Relaxed structures from a DFT study of Ta(CH3O)2 adsorbed on Al-terminated Al3Ta(110)

They can include metastable forms and reference structures, such as a clean host or a free molecule. Learned potentials proposed many of the starting structures, and made any amorphous part.

A slab (Al66C2H6O2Ta19), relaxed in rev-vdW-DF2 with the first 48 atoms held:
95
Lattice="10.8783 0 0 -2.7196 12.8247 0 0 0 25" pbc="T T F"
Al 1.36 2.138 6
Al 4.079 2.138 6
Al 6.799 2.138 6
Al 9.518 2.138 6
Al -1.36 6.412 6
Al 1.36 6.412 6
Al 4.079 6.412 6
Al 6.799 6.412 6
Al -1.36 10.687 6
Al 1.36 10.687 6
Al 4.079 10.687 6
Al 6.799 10.687 6
Al 0 0 7.36
Ta 2.72 0 7.36
Al 5.439 0 7.36
Ta 8.159 0 7.36
Ta 0 4.275 7.36
Al 2.72 4.275 7.36
Ta 5.439 4.275 7.36
Al 8.159 4.275 7.36
Al 0 8.55 7.36
Ta 2.72 8.55 7.36
Al 5.439 8.55 7.36
Ta 8.159 8.55 7.36
Al 1.36 2.138 8.72
Al 4.079 2.138 8.72
Al 6.799 2.138 8.72
Al 9.518 2.138 8.72
Al -1.36 6.412 8.72
Al 1.36 6.412 8.72
Al 4.079 6.412 8.72
Al 6.799 6.412 8.72
Al -1.36 10.687 8.72
Al 1.36 10.687 8.72
Al 4.079 10.687 8.72
Al 6.799 10.687 8.72
Ta 0 0 10.079
Al 2.72 0 10.079
Ta 5.439 0 10.079
Al 8.159 0 10.079
Al 0 4.275 10.079
Ta 2.72 4.275 10.079
Al 5.439 4.275 10.079
Ta 8.159 4.275 10.079
Ta 0 8.55 10.079
Al 2.72 8.55 10.079
Ta 5.439 8.55 10.079
Al 8.159 8.55 10.079
Al 1.355 2.147 11.421
Al 4.078 2.134 11.448
Al 6.795 2.142 11.409
Al 9.517 2.142 11.387
Al -1.36 6.418 11.417
Al 1.36 6.412 11.419
Al 4.08 6.406 11.417
Al 6.799 6.412 11.417
Al -1.358 10.691 11.447
Al 1.365 10.678 11.42
Al 4.081 10.683 11.387
Al 6.802 10.683 11.409
Ta 8.159 0 12.772
Ta -0.006 4.263 12.804
Ta 5.434 4.269 12.789
Ta 2.726 8.562 12.803
Ta 8.165 8.556 12.789
Ta 0 12.823 12.75
Al 10.869 0.026 12.942
Al 2.73 12.8 12.944
Al 2.716 4.257 13.043
Al 8.144 4.292 12.995
Al 5.455 8.533 12.995
Al 0.004 8.569 13.044
Al 9.452 2.157 13.995
Al 4.146 10.668 13.995
Al 6.787 2.134 14.055
Al -1.357 6.411 14.058
Al 1.36 6.413 14.062
Al 4.077 6.414 14.058
Al 6.799 6.412 14.055
Al 6.813 10.692 14.055
Al 4.094 2.142 14.172
Al 1.288 2.188 14.172
Al 1.433 10.635 14.169
Al -1.374 10.688 14.168
Ta 2.727 0.004 15.359
O 1.323 1.337 15.962
O 1.396 11.479 15.958
H 10.269 0.698 16.438
H 3.324 12.073 16.502
C 0.248 1.207 16.91
C 2.45 11.558 16.934
H -0.054 2.209 17.247
H 2.732 10.54 17.238
H 0.593 0.615 17.771
H 2.092 12.119 17.81

A slab (Al66C2H6O2Ta19), relaxed in rev-vdW-DF2 with the first 48 atoms held:
95
Lattice="10.8783 0 0 -2.7196 12.8247 0 0 0 25" pbc="T T F"
Al 1.36 2.138 6
Al 4.079 2.138 6
Al 6.799 2.138 6
Al 9.518 2.138 6
Al -1.36 6.412 6
Al 1.36 6.412 6
Al 4.079 6.412 6
Al 6.799 6.412 6
Al -1.36 10.687 6
Al 1.36 10.687 6
Al 4.079 10.687 6
Al 6.799 10.687 6
Al 0 0 7.36
Ta 2.72 0 7.36
Al 5.439 0 7.36
Ta 8.159 0 7.36
Ta 0 4.275 7.36
Al 2.72 4.275 7.36
Ta 5.439 4.275 7.36
Al 8.159 4.275 7.36
Al 0 8.55 7.36
Ta 2.72 8.55 7.36
Al 5.439 8.55 7.36
Ta 8.159 8.55 7.36
Al 1.36 2.138 8.72
Al 4.079 2.138 8.72
Al 6.799 2.138 8.72
Al 9.518 2.138 8.72
Al -1.36 6.412 8.72
Al 1.36 6.412 8.72
Al 4.079 6.412 8.72
Al 6.799 6.412 8.72
Al -1.36 10.687 8.72
Al 1.36 10.687 8.72
Al 4.079 10.687 8.72
Al 6.799 10.687 8.72
Ta 0 0 10.079
Al 2.72 0 10.079
Ta 5.439 0 10.079
Al 8.159 0 10.079
Al 0 4.275 10.079
Ta 2.72 4.275 10.079
Al 5.439 4.275 10.079
Ta 8.159 4.275 10.079
Ta 0 8.55 10.079
Al 2.72 8.55 10.079
Ta 5.439 8.55 10.079
Al 8.159 8.55 10.079
Al 1.358 2.141 11.447
Al 4.076 2.133 11.41
Al 6.797 2.133 11.386
Al 9.514 2.128 11.422
Al -1.359 6.409 11.447
Al 1.365 6.422 11.422
Al 4.082 6.417 11.386
Al 6.802 6.417 11.41
Al -1.36 10.687 11.422
Al 1.357 10.682 11.417
Al 4.079 10.687 11.415
Al 6.802 10.693 11.417
Ta 2.715 0.001 12.791
Ta 8.15 0.016 12.799
Ta 0 4.274 12.752
Ta 5.439 4.275 12.772
Ta 2.728 8.534 12.799
Ta 8.163 8.549 12.791
Al 2.729 4.3 12.944
Al 8.149 4.251 12.945
Al -0.004 0.022 13.042
Al 0.003 8.528 13.041
Al 5.454 8.57 12.998
Al 2.705 12.804 12.998
Al 6.733 2.118 13.995
Al 4.145 6.432 13.995
Al 4.067 2.14 14.055
Al 6.811 6.41 14.055
Al -1.36 10.687 14.061
Al 1.359 10.683 14.06
Al 4.079 10.687 14.054
Al 6.799 10.691 14.06
Al 1.374 2.137 14.171
Al 9.443 2.086 14.169
Al 9.504 6.415 14.172
Al 1.434 6.464 14.17
Ta -0.003 4.277 15.361
O 9.482 2.933 15.957
O 1.395 5.616 15.959
H 7.55 3.518 16.492
H 3.324 5.005 16.479
C 8.428 3.017 16.933
C 2.455 5.517 16.926
H 2.743 6.529 17.244
H 8.155 2 17.25
H 8.781 3.594 17.8
H 2.101 4.943 17.796

A slab (Al66C2H6O2Ta19), relaxed in rev-vdW-DF2 with the first 48 atoms held:
95
Lattice="10.8783 0 0 -2.7196 12.8247 0 0 0 25" pbc="T T F"
Al 1.36 2.138 6
Al 4.079 2.138 6
Al 6.799 2.138 6
Al 9.518 2.138 6
Al -1.36 6.412 6
Al 1.36 6.412 6
Al 4.079 6.412 6
Al 6.799 6.412 6
Al -1.36 10.687 6
Al 1.36 10.687 6
Al 4.079 10.687 6
Al 6.799 10.687 6
Al 0 0 7.36
Ta 2.72 0 7.36
Al 5.439 0 7.36
Ta 8.159 0 7.36
Ta 0 4.275 7.36
Al 2.72 4.275 7.36
Ta 5.439 4.275 7.36
Al 8.159 4.275 7.36
Al 0 8.55 7.36
Ta 2.72 8.55 7.36
Al 5.439 8.55 7.36
Ta 8.159 8.55 7.36
Al 1.36 2.138 8.72
Al 4.079 2.138 8.72
Al 6.799 2.138 8.72
Al 9.518 2.138 8.72
Al -1.36 6.412 8.72
Al 1.36 6.412 8.72
Al 4.079 6.412 8.72
Al 6.799 6.412 8.72
Al -1.36 10.687 8.72
Al 1.36 10.687 8.72
Al 4.079 10.687 8.72
Al 6.799 10.687 8.72
Ta 0 0 10.079
Al 2.72 0 10.079
Ta 5.439 0 10.079
Al 8.159 0 10.079
Al 0 4.275 10.079
Ta 2.72 4.275 10.079
Al 5.439 4.275 10.079
Ta 8.159 4.275 10.079
Ta 0 8.55 10.079
Al 2.72 8.55 10.079
Ta 5.439 8.55 10.079
Al 8.159 8.55 10.079
Al 1.359 2.146 11.427
Al 4.08 2.136 11.423
Al 6.801 2.137 11.403
Al 9.52 2.139 11.392
Al 1.36 6.408 11.416
Al 4.079 6.409 11.414
Al 6.799 6.415 11.417
Al 9.516 6.417 11.417
Al 1.361 10.679 11.42
Al 4.084 10.683 11.406
Al 6.805 10.686 11.415
Al -1.356 10.687 11.462
Ta 2.74 0.017 12.707
Ta -0.005 4.26 12.808
Ta 5.437 4.268 12.791
Ta 2.724 8.539 12.776
Ta 8.161 8.562 12.796
Ta 5.442 12.818 12.784
Al 0.013 0.012 12.958
Al 2.709 4.259 13.031
Al 8.149 4.291 12.995
Al 5.444 8.539 13.001
Al -0.003 8.559 12.999
Al 2.73 12.8 12.976
Al 6.798 2.141 14.043
Al 9.463 2.149 14.001
Al 4.088 2.162 14.095
Al -1.358 6.409 14.059
Al 1.364 6.412 14.058
Al 4.078 6.408 14.056
Al 6.804 6.416 14.055
Al 1.377 10.615 14.099
Al 4.091 10.668 14.051
Al 6.804 10.686 14.064
Al 1.291 2.15 14.191
Al -1.35 10.704 14.234
Ta 2.836 0.04 15.405
O 1.335 1.288 15.971
H 10.348 0.511 16.508
H 6.129 0.592 16.659
H 3.248 11.635 16.748
O 1.474 12.693 16.721
C 0.272 1.137 16.933
C 2.822 12.592 17.103
H -0.123 2.132 17.183
H 0.672 0.659 17.839
H 2.897 12.637 18.201

A slab (Al66C2H6O2Ta19), relaxed in rev-vdW-DF2 with the first 48 atoms held:
95
Lattice="10.8783 0 0 -2.7196 12.8247 0 0 0 25" pbc="T T F"
Al 1.36 2.138 6
Al 4.079 2.138 6
Al 6.799 2.138 6
Al 9.518 2.138 6
Al -1.36 6.412 6
Al 1.36 6.412 6
Al 4.079 6.412 6
Al 6.799 6.412 6
Al -1.36 10.687 6
Al 1.36 10.687 6
Al 4.079 10.687 6
Al 6.799 10.687 6
Al 0 0 7.36
Ta 2.72 0 7.36
Al 5.439 0 7.36
Ta 8.159 0 7.36
Ta 0 4.275 7.36
Al 2.72 4.275 7.36
Ta 5.439 4.275 7.36
Al 8.159 4.275 7.36
Al 0 8.55 7.36
Ta 2.72 8.55 7.36
Al 5.439 8.55 7.36
Ta 8.159 8.55 7.36
Al 1.36 2.138 8.72
Al 4.079 2.138 8.72
Al 6.799 2.138 8.72
Al 9.518 2.138 8.72
Al -1.36 6.412 8.72
Al 1.36 6.412 8.72
Al 4.079 6.412 8.72
Al 6.799 6.412 8.72
Al -1.36 10.687 8.72
Al 1.36 10.687 8.72
Al 4.079 10.687 8.72
Al 6.799 10.687 8.72
Ta 0 0 10.079
Al 2.72 0 10.079
Ta 5.439 0 10.079
Al 8.159 0 10.079
Al 0 4.275 10.079
Ta 2.72 4.275 10.079
Al 5.439 4.275 10.079
Ta 8.159 4.275 10.079
Ta 0 8.55 10.079
Al 2.72 8.55 10.079
Ta 5.439 8.55 10.079
Al 8.159 8.55 10.079
Al 1.357 2.132 11.417
Al 4.078 2.137 11.414
Al 6.802 2.143 11.417
Al 9.519 2.136 11.422
Al -1.359 6.414 11.449
Al 1.357 6.408 11.407
Al 4.076 6.409 11.392
Al 6.793 6.402 11.402
Al -1.355 10.694 11.424
Al 1.361 10.694 11.387
Al 4.081 10.696 11.409
Al 6.797 10.685 11.449
Ta 8.16 0 12.787
Ta -0.002 4.274 12.79
Ta 5.428 4.292 12.796
Ta 8.15 8.538 12.766
Ta 2.72 8.552 12.772
Ta 0.006 12.81 12.799
Al 0.009 8.57 12.939
Al 5.451 0.022 12.998
Al 2.705 4.259 12.999
Al 8.161 4.301 13.044
Al 5.422 8.545 12.952
Al 8.161 12.807 13.04
Al 4.014 6.402 14.008
Al 1.418 10.707 13.996
Al 1.358 2.134 14.06
Al 4.079 2.139 14.053
Al 6.799 2.144 14.059
Al 9.515 2.136 14.061
Al 1.349 6.418 14.051
Al 6.72 6.365 14.107
Al 4.084 10.691 14.055
Al -1.325 6.423 14.174
Al -1.294 10.731 14.167
Al 6.78 10.716 14.178
Ta 8.1 8.565 15.37
O 6.761 7.153 15.908
O -1.336 9.848 15.953
H 0.583 9.157 16.4
C -0.253 9.686 16.887
H 5.546 5.957 17.081
C 6.537 6.432 17.131
H 0.078 10.68 17.222
H 7.308 5.655 17.251
H -0.602 9.101 17.75
H 6.573 7.129 17.98

A slab (Al66C2H6O2Ta19), relaxed in rev-vdW-DF2 with the first 48 atoms held:
95
Lattice="10.8783 0 0 -2.7196 12.8247 0 0 0 25" pbc="T T F"
Al 1.36 2.138 6
Al 4.079 2.138 6
Al 6.799 2.138 6
Al 9.518 2.138 6
Al -1.36 6.412 6
Al 1.36 6.412 6
Al 4.079 6.412 6
Al 6.799 6.412 6
Al -1.36 10.687 6
Al 1.36 10.687 6
Al 4.079 10.687 6
Al 6.799 10.687 6
Al 0 0 7.36
Ta 2.72 0 7.36
Al 5.439 0 7.36
Ta 8.159 0 7.36
Ta 0 4.275 7.36
Al 2.72 4.275 7.36
Ta 5.439 4.275 7.36
Al 8.159 4.275 7.36
Al 0 8.55 7.36
Ta 2.72 8.55 7.36
Al 5.439 8.55 7.36
Ta 8.159 8.55 7.36
Al 1.36 2.138 8.72
Al 4.079 2.138 8.72
Al 6.799 2.138 8.72
Al 9.518 2.138 8.72
Al -1.36 6.412 8.72
Al 1.36 6.412 8.72
Al 4.079 6.412 8.72
Al 6.799 6.412 8.72
Al -1.36 10.687 8.72
Al 1.36 10.687 8.72
Al 4.079 10.687 8.72
Al 6.799 10.687 8.72
Ta 0 0 10.079
Al 2.72 0 10.079
Ta 5.439 0 10.079
Al 8.159 0 10.079
Al 0 4.275 10.079
Ta 2.72 4.275 10.079
Al 5.439 4.275 10.079
Ta 8.159 4.275 10.079
Ta 0 8.55 10.079
Al 2.72 8.55 10.079
Ta 5.439 8.55 10.079
Al 8.159 8.55 10.079
Al 1.359 2.133 11.405
Al 4.077 2.139 11.414
Al 6.799 2.143 11.411
Al 9.516 2.141 11.437
Al -1.353 6.411 11.412
Al 1.367 6.413 11.412
Al 4.084 6.412 11.414
Al 6.803 6.414 11.414
Al -1.362 10.692 11.406
Al 1.357 10.685 11.413
Al 4.08 10.682 11.41
Al 6.796 10.684 11.436
Ta 8.158 0 12.735
Ta 2.717 0 12.79
Ta 0.018 4.277 12.777
Ta 5.451 4.276 12.789
Ta 8.174 8.546 12.779
Ta 2.732 8.55 12.789
Al 5.437 0 12.968
Al 10.869 0.001 13.022
Al 2.737 4.29 12.999
Al 8.166 4.28 12.987
Al 0.016 8.536 13
Al 5.447 8.544 12.987
Al 1.393 2.161 14.044
Al -1.326 10.665 14.042
Al 4.1 2.14 14.053
Al 6.82 2.13 14.054
Al -1.346 6.411 14.055
Al 1.371 6.411 14.052
Al 4.094 6.414 14.056
Al 6.816 6.413 14.056
Al 1.379 10.688 14.053
Al 4.099 10.695 14.051
Al 9.564 2.256 14.16
Al 6.844 10.567 14.161
Ta 5.993 12.822 15.493
H 5.284 0.707 16.556
H 1.181 0.895 16.602
H -1.533 11.935 16.6
O 4.499 12.81 16.639
O 7.484 12.821 16.652
H 2.73 11.782 16.902
C 0.675 0 17.014
C 3.17 12.778 17.091
H 0.767 -0.001 18.111
H 5.864 0.163 18.171
